Relaxed crystal structures

RbHgF3 (Pm-3m), relaxed in PBE:
{"group": "Pm-3m", "cell": {"a": 4.62}, "sites": [["Rb", "1a", 0, 0, 0], ["Hg", "1b", 0.5, 0.5, 0.5], ["F", "3c", 0, 0.5, 0.5]]}

Rb2CrF6 (I4/mmm), relaxed in PBE:
{"group": "I4/mmm", "cell": {"a": 6.058, "c": 9.106}, "sites": [["Rb", "4d", 0, 0.5, 0.25], ["Cr", "2a", 0, 0, 0], ["F", "4e", 0, 0, 0.207], ["F", "8h", 0.2133, 0.2133, 0]]}

Rb2MoF6 (I4/mmm), relaxed in PBE:
{"group": "I4/mmm", "cell": {"a": 6.149, "c": 9.441}, "sites": [["Rb", "4d", 0, 0.5, 0.25], ["Mo", "2a", 0, 0, 0], ["F", "4e", 0, 0, 0.2144], ["F", "8h", 0.2241, 0.2241, 0]]}

Rb2VF6 (I4/mmm), relaxed in PBE:
{"group": "I4/mmm", "cell": {"a": 6.338, "c": 8.422}, "sites": [["Rb", "4d", 0, 0.5, 0.25], ["V", "2a", 0, 0, 0], ["F", "4e", 0, 0, 0.2164], ["F", "8h", 0.2104, 0.2104, 0]]}

Rb2FeF6 (I4/mmm), relaxed in PBE:
{"group": "I4/mmm", "cell": {"a": 6.236, "c": 8.424}, "sites": [["Rb", "4d", 0, 0.5, 0.25], ["Fe", "2a", 0, 0, 0], ["F", "4e", 0, 0, 0.2121], ["F", "8h", 0.2081, 0.2081, 0]]}

Rb2FeF6 (I4/mmm), relaxed in PBE:
{"group": "I4/mmm", "cell": {"a": 5.966, "c": 9.394}, "sites": [["Rb", "4d", 0, 0.5, 0.25], ["Fe", "2a", 0, 0, 0], ["F", "4e", 0, 0, 0.2106], ["F", "8h", 0.214, 0.214, 0]]}

Rb2CuF6 (I4/mmm), relaxed in PBE:
{"group": "I4/mmm", "cell": {"a": 6.01, "c": 9.099}, "sites": [["Rb", "4d", 0, 0.5, 0.25], ["Cu", "2a", 0, 0, 0], ["F", "4e", 0, 0, 0.2147], ["F", "8h", 0.2131, 0.2131, 0]]}

Cs2RbMnF6 (P4/mnc), relaxed in PBE:
{"group": "P4/mnc", "cell": {"a": 6.498, "c": 9.808}, "sites": [["Cs", "4d", 0, 0.5, 0.25], ["Rb", "2a", 0, 0, 0], ["Mn", "2b", 0, 0, 0.5], ["F", "4e", 0, 0, 0.2788], ["F", "8h", 0.2699, 0.3239, 0]]}

Rb2MnF5 (P4/mmm), relaxed in PBE:
{"group": "P4/mmm", "cell": {"a": 6.165, "c": 4.234}, "sites": [["Mn", "1a", 0, 0, 0], ["F", "1b", 0, 0, 0.5], ["F", "4j", 0.2153, 0.2153, 0], ["Rb", "2e", 0, 0.5, 0.5]]}

Rb2NbF6 (P-3m1), relaxed in PBE:
{"group": "P-3m1", "cell": {"a": 6.284, "c": 4.793}, "sites": [["Nb", "1a", 0, 0, 0], ["Rb", "2d", "1/3", "2/3", 0.6992], ["F", "6i", 0.1577, 0.8423, 0.2145]]}

Rb2CrF6 (Fm-3m), relaxed in PBE:
{"group": "Fm-3m", "cell": {"a": 8.742}, "sites": [["Rb", "8c", 0.25, 0.25, 0.25], ["Cr", "4a", 0, 0, 0], ["F", "24e", 0.2112, 0, 0]]}

RbMoF6 (P42/mcm), relaxed in PBE:
{"group": "P4_2/mcm", "cell": {"a": 5.56, "c": 10.144}, "sites": [["Mo", "2a", 0, 0, 0], ["Rb", "2d", 0.5, 0.5, 0.25], ["F", "4i", 0.2451, 0.2451, 0], ["F", "8o", 0.1741, 0.1741, 0.3715]]}

RbWF6 (R-3m), relaxed in PBE:
{"group": "R-3m", "cell": {"a": 7.958, "c": 8.111}, "sites": [["Rb", "3a", 0, 0, 0], ["W", "3b", 0, 0, 0.5], ["F", "18h", 0.1116, 0.8884, 0.6401]]}

RbWF6 (P42/mcm), relaxed in PBE:
{"group": "P4_2/mcm", "cell": {"a": 5.583, "c": 10.129}, "sites": [["W", "2a", 0, 0, 0], ["Rb", "2d", 0.5, 0.5, 0.25], ["F", "4i", 0.2458, 0.2458, 0], ["F", "8o", 0.1752, 0.1752, 0.3711]]}
